Relaxed structures: Pnma Co2Si(001) on P42/mcm AgTaF6(110)

4 cells of Co2Si(001) on 1 of AgTaF6(110), with [010] along [1-10]; the film is strained by −3.3% and −4.3% in the plane and +3.7% along its normal. The learned potential PET-MAD placed the film on the substrate, for up to three pairs of terminations. DFT then relaxed up to 6 Å on each side of the interface, with the rest of the substrate held and the rest of the film rigid, and the same atoms of each slab alone.

The interface (12 Ag, 64 Co, 72 F, 32 Si and 12 Ta atoms), relaxed in r2SCAN+rVV10:
192
Lattice="7.0016 0 0 0 9.2768 0 0 0 50.4" pbc="T T F"
F 6.988 9.265 7.221
F 6.996 3.294 7.728
F 0.004 5.981 7.735
Ta 6.999 4.634 9.032
F 1.39 1.314 9.104
F 5.593 1.316 9.113
F 1.936 4.628 9.074
F 5.061 4.636 9.069
F 1.386 7.954 9.122
F 5.597 7.953 9.125
Ta 6.992 9.274 9.084
Ag 3.49 2.41 9.239
Ag 3.491 6.867 9.24
F 6.995 3.317 10.438
F 6.997 5.946 10.443
F 3.495 0 10.817
F 6.989 0.01 11.007
F 3.501 3.313 11.374
F 3.506 5.965 11.374
Ag 6.999 2.372 12.625
Ag 6.999 6.901 12.623
Ta 3.499 0 12.732
F 2.147 1.342 12.732
F 4.855 1.338 12.721
F 1.595 4.638 12.724
Ta 3.504 4.639 12.747
F 5.413 4.635 12.724
F 2.145 7.936 12.727
F 4.854 7.937 12.725
F 3.501 3.299 14.085
F 3.501 5.978 14.085
F 0 0 14.314
F 3.501 0 14.643
F 0 3.299 14.871
F 0 5.978 14.871
Ta 0 0 16.229
F 1.357 1.339 16.229
F 5.644 1.339 16.229
Ag 3.501 2.319 16.229
Ta 0 4.638 16.229
F 1.915 4.638 16.229
F 5.087 4.638 16.229
Ag 3.501 6.958 16.229
F 1.357 7.938 16.229
F 5.644 7.938 16.229
F 0 3.299 17.586
F 0 5.978 17.586
F 3.501 0 17.815
F 0 0 18.144
F 3.501 3.299 18.372
F 3.501 5.978 18.372
Ta 3.501 0 19.73
F 2.143 1.339 19.73
F 4.858 1.339 19.73
Ag 0 2.319 19.73
F 1.586 4.638 19.73
Ta 3.501 4.638 19.73
F 5.416 4.638 19.73
Ag 0 6.958 19.73
F 2.143 7.938 19.73
F 4.858 7.938 19.73
F 3.501 3.299 21.087
F 3.501 5.978 21.087
F 0 0 21.315
F 3.501 0 21.644
F 0 3.299 21.873
F 0 5.978 21.873
Ag 3.472 2.205 23.129
F 1.393 7.923 23.117
F 5.071 4.746 23.195
Ag 3.492 6.839 23.221
F 5.619 7.892 23.152
Ta 6.993 9.207 23.237
F 1.322 1.304 23.32
F 5.622 1.261 23.295
F 1.91 4.578 23.265
Ta 6.988 4.643 23.257
F 6.851 3.341 24.607
F 0.066 5.98 24.584
F 3.482 8.977 24.818
F 0.014 9.043 25.116
F 3.721 3.521 25.164
F 3.281 6.27 25.581
F 4.961 1.333 26.445
F 2.224 1.491 26.461
Ta 3.527 0.154 26.619
F 1.608 4.443 26.635
Ta 3.505 4.688 26.59
F 5.361 5.074 26.776
F 4.758 8.092 27.211
F 2.122 8.267 27.239
F 3.731 3.285 27.834
F 3.218 5.741 28.272
Ag 0.085 4.226 28.406
Ag 0.112 7.144 28.449
F 3.598 0.795 28.594
Co 1.98 0.91 29.926
Co 5.318 0.909 29.922
Co 1.93 5.58 29.873
Co 5.386 5.568 29.962
Si 1.943 3.176 30.194
Si 5.365 3.176 30.186
Si 1.928 7.823 30.249
Si 5.36 7.823 30.224
Co 0.171 4.337 31.038
Co 0.146 8.99 31.035
Co 3.659 4.32 31.1
Co 3.652 8.95 31.148
Co 0.151 2.037 31.24
Co 0.153 6.681 31.316
Co 3.656 2.029 31.394
Co 3.659 6.665 31.373
Si 1.881 0.919 32.236
Si 5.425 0.924 32.24
Si 1.896 5.551 32.211
Si 5.415 5.559 32.258
Co 1.883 3.285 32.572
Co 5.426 3.292 32.567
Co 1.884 7.93 32.593
Co 5.422 7.935 32.587
Co 0.151 0.226 33.495
Co 3.654 0.252 33.495
Co 0.16 4.87 33.471
Co 3.648 4.881 33.485
Si 0.152 2.629 33.793
Si 3.655 2.651 33.789
Si 0.152 7.261 33.798
Si 3.654 7.287 33.789
Co 1.903 1.542 34.629
Co 5.405 1.542 34.631
Co 1.906 6.178 34.629
Co 5.403 6.179 34.63
Co 1.906 3.858 35.021
Co 5.402 3.859 35.017
Co 1.907 8.497 35.025
Co 5.401 8.497 35.025
Si 0.153 0.333 35.852
Si 3.654 0.333 35.852
Si 0.153 4.972 35.852
Si 3.654 4.972 35.852
Co 0.153 2.572 36.174
Co 3.654 2.572 36.174
Co 0.153 7.21 36.174
Co 3.654 7.21 36.174
Co 1.903 0.959 37.094
Co 5.404 0.959 37.094
Co 1.903 5.597 37.094
Co 5.404 5.597 37.094
Si 1.904 3.196 37.413
Si 5.404 3.196 37.413
Si 1.904 7.835 37.413
Si 5.404 7.835 37.413
Co 0.153 4.295 38.23
Co 3.654 4.295 38.23
Co 0.153 8.933 38.23
Co 3.654 8.933 38.23
Co 0.152 1.974 38.606
Co 3.652 1.974 38.606
Co 0.152 6.612 38.606
Co 3.652 6.612 38.606
Si 1.903 0.894 39.452
Si 5.404 0.894 39.452
Si 1.903 5.533 39.452
Si 5.404 5.533 39.452
Co 1.903 3.292 39.767
Co 5.403 3.292 39.767
Co 1.903 7.931 39.767
Co 5.403 7.931 39.767
Co 0.152 0.243 40.647
Co 3.653 0.243 40.647
Co 0.152 4.881 40.647
Co 3.653 4.881 40.647
Si 0.152 2.603 40.939
Si 3.653 2.603 40.939
Si 0.152 7.242 40.939
Si 3.653 7.242 40.939
Co 1.902 1.521 41.87
Co 5.403 1.521 41.87
Co 1.902 6.16 41.87
Co 5.403 6.16 41.87
Co 1.903 3.856 42.176
Co 5.404 3.856 42.176
Co 1.903 8.494 42.176
Co 5.404 8.494 42.176
Si 0.151 0.407 43.036
Si 3.652 0.407 43.036
Si 0.151 5.046 43.036
Si 3.652 5.046 43.036
Co 0.153 2.674 43.201
Co 3.654 2.674 43.201
Co 0.153 7.312 43.201
Co 3.654 7.312 43.201

The slab of P42/mcm AgTaF6(110) alone (12 Ag, 72 F and 12 Ta atoms), relaxed in r2SCAN+rVV10:
96
Lattice="7.0016 0 0 0 9.2768 0 0 0 34.56" pbc="T T F"
F 6.988 9.265 6.53
F 6.996 3.294 7.037
F 0.004 5.981 7.044
Ta 6.999 4.634 8.341
F 1.39 1.314 8.414
F 5.593 1.316 8.422
F 1.936 4.628 8.384
F 5.061 4.636 8.379
F 1.386 7.954 8.431
F 5.597 7.953 8.434
Ta 6.992 9.274 8.394
Ag 3.49 2.41 8.548
Ag 3.491 6.867 8.549
F 6.995 3.317 9.747
F 6.997 5.946 9.752
F 3.495 0 10.127
F 6.989 0.01 10.317
F 3.501 3.313 10.683
F 3.506 5.965 10.684
Ag 6.999 2.372 11.934
Ag 6.999 6.901 11.933
Ta 3.499 0 12.041
F 2.147 1.342 12.042
F 4.855 1.338 12.03
F 1.595 4.638 12.033
F 5.413 4.635 12.034
F 2.145 7.936 12.036
F 4.854 7.937 12.034
Ta 3.504 4.639 12.057
F 3.501 3.299 13.395
F 3.501 5.978 13.395
F 0 0 13.623
F 3.501 0 13.952
F 0 3.299 14.181
F 0 5.978 14.181
Ta 0 0 15.538
F 1.357 1.339 15.538
F 5.644 1.339 15.538
Ag 3.501 2.319 15.538
Ta 0 4.638 15.538
F 1.915 4.638 15.538
F 5.087 4.638 15.538
Ag 3.501 6.958 15.538
F 1.357 7.938 15.538
F 5.644 7.938 15.538
F 0 3.299 16.895
F 0 5.978 16.895
F 3.501 0 17.124
F 0 0 17.453
F 3.501 3.299 17.682
F 3.501 5.978 17.682
Ta 3.501 0 19.039
F 2.143 1.339 19.039
F 4.858 1.339 19.039
Ag 0 2.319 19.039
F 1.586 4.638 19.039
Ta 3.501 4.638 19.039
F 5.416 4.638 19.039
Ag 0 6.958 19.039
F 2.143 7.938 19.039
F 4.858 7.938 19.039
F 3.501 3.299 20.396
F 3.501 5.978 20.396
F 0 0 20.625
F 3.501 0 20.954
F 0 3.299 21.182
F 0 5.978 21.182
Ta 0.007 0.023 22.53
F 5.631 1.334 22.512
F 1.361 1.356 22.515
Ta 0.025 4.639 22.524
F 1.936 4.608 22.501
F 1.357 7.957 22.537
F 5.119 4.712 22.574
Ag 3.512 6.937 22.604
F 5.676 7.934 22.586
Ag 3.502 2.4 22.651
F 6.991 3.283 23.865
F 0.129 5.939 23.913
F 3.442 0.054 24.197
F 0.009 0.034 24.447
F 3.64 3.501 24.748
F 3.265 6.098 24.816
Ag 6.912 7.14 25.893
F 4.917 1.389 25.984
F 2.107 1.541 25.988
Ta 3.438 0.171 26.117
Ag 6.913 2.64 26.114
F 5.399 5.02 26.111
F 1.572 4.489 26.199
Ta 3.48 4.766 26.192
F 4.75 8.047 26.174
F 2.014 8.172 26.203
F 3.747 3.402 27.447
F 3.309 6.052 27.535
F 3.461 0.329 27.973

The strained slab of Pnma Co2Si(001) alone (64 Co and 32 Si atoms), relaxed in r2SCAN+rVV10:
96
Lattice="7.0016 0 0 0 9.2768 0 0 0 26.88" pbc="T T F"
Co 1.915 0.934 6.821
Co 5.416 0.934 6.821
Co 1.915 5.572 6.821
Co 5.416 5.572 6.821
Si 1.915 3.205 6.977
Si 5.415 3.205 6.977
Si 1.915 7.843 6.977
Si 5.416 7.843 6.977
Co 0.164 4.358 7.871
Co 3.665 4.358 7.871
Co 0.164 8.996 7.871
Co 3.665 8.996 7.871
Co 0.164 2.069 8.129
Co 3.665 2.069 8.129
Co 0.164 6.708 8.129
Co 3.665 6.708 8.129
Si 1.915 0.962 9.085
Si 5.416 0.962 9.085
Si 1.915 5.6 9.085
Si 5.416 5.6 9.085
Co 1.915 3.325 9.384
Co 5.416 3.325 9.384
Co 1.915 7.963 9.384
Co 5.416 7.963 9.384
Co 0.164 0.254 10.296
Co 3.665 0.254 10.296
Co 0.164 4.892 10.296
Co 3.665 4.892 10.296
Si 0.164 2.655 10.591
Si 3.665 2.655 10.591
Si 0.164 7.294 10.592
Si 3.665 7.294 10.591
Co 1.915 1.563 11.442
Co 5.416 1.563 11.442
Co 1.915 6.201 11.442
Co 5.416 6.201 11.442
Co 1.915 3.878 11.828
Co 5.416 3.878 11.828
Co 1.915 8.517 11.828
Co 5.416 8.517 11.828
Si 0.165 0.353 12.66
Si 3.665 0.353 12.66
Si 0.165 4.991 12.66
Si 3.665 4.991 12.66
Co 0.164 2.592 12.982
Co 3.665 2.592 12.982
Co 0.164 7.23 12.982
Co 3.665 7.23 12.982
Co 1.914 0.978 13.901
Co 5.415 0.978 13.901
Co 1.914 5.617 13.901
Co 5.415 5.617 13.901
Si 1.915 3.216 14.22
Si 5.416 3.216 14.22
Si 1.915 7.854 14.22
Si 5.416 7.854 14.22
Co 0.164 4.314 15.038
Co 3.665 4.314 15.038
Co 0.164 8.953 15.038
Co 3.665 8.953 15.038
Co 0.163 1.993 15.414
Co 3.664 1.993 15.414
Co 0.163 6.632 15.414
Co 3.664 6.632 15.414
Si 1.914 0.914 16.259
Si 5.415 0.914 16.259
Si 1.914 5.552 16.259
Si 5.415 5.552 16.259
Co 1.914 3.312 16.575
Co 5.414 3.312 16.575
Co 1.914 7.95 16.575
Co 5.414 7.95 16.575
Co 0.163 0.262 17.454
Co 3.664 0.262 17.454
Co 0.163 4.901 17.454
Co 3.664 4.901 17.454
Si 0.164 2.623 17.747
Si 3.664 2.623 17.747
Si 0.164 7.261 17.747
Si 3.664 7.261 17.747
Co 1.913 1.541 18.677
Co 5.414 1.541 18.677
Co 1.913 6.179 18.677
Co 5.414 6.179 18.677
Co 1.914 3.875 18.983
Co 5.415 3.875 18.983
Co 1.914 8.514 18.983
Co 5.415 8.514 18.983
Si 0.163 0.427 19.844
Si 3.663 0.427 19.844
Si 0.163 5.065 19.844
Si 3.663 5.065 19.844
Co 0.165 2.693 20.009
Co 3.665 2.693 20.009
Co 0.165 7.332 20.009
Co 3.665 7.332 20.009
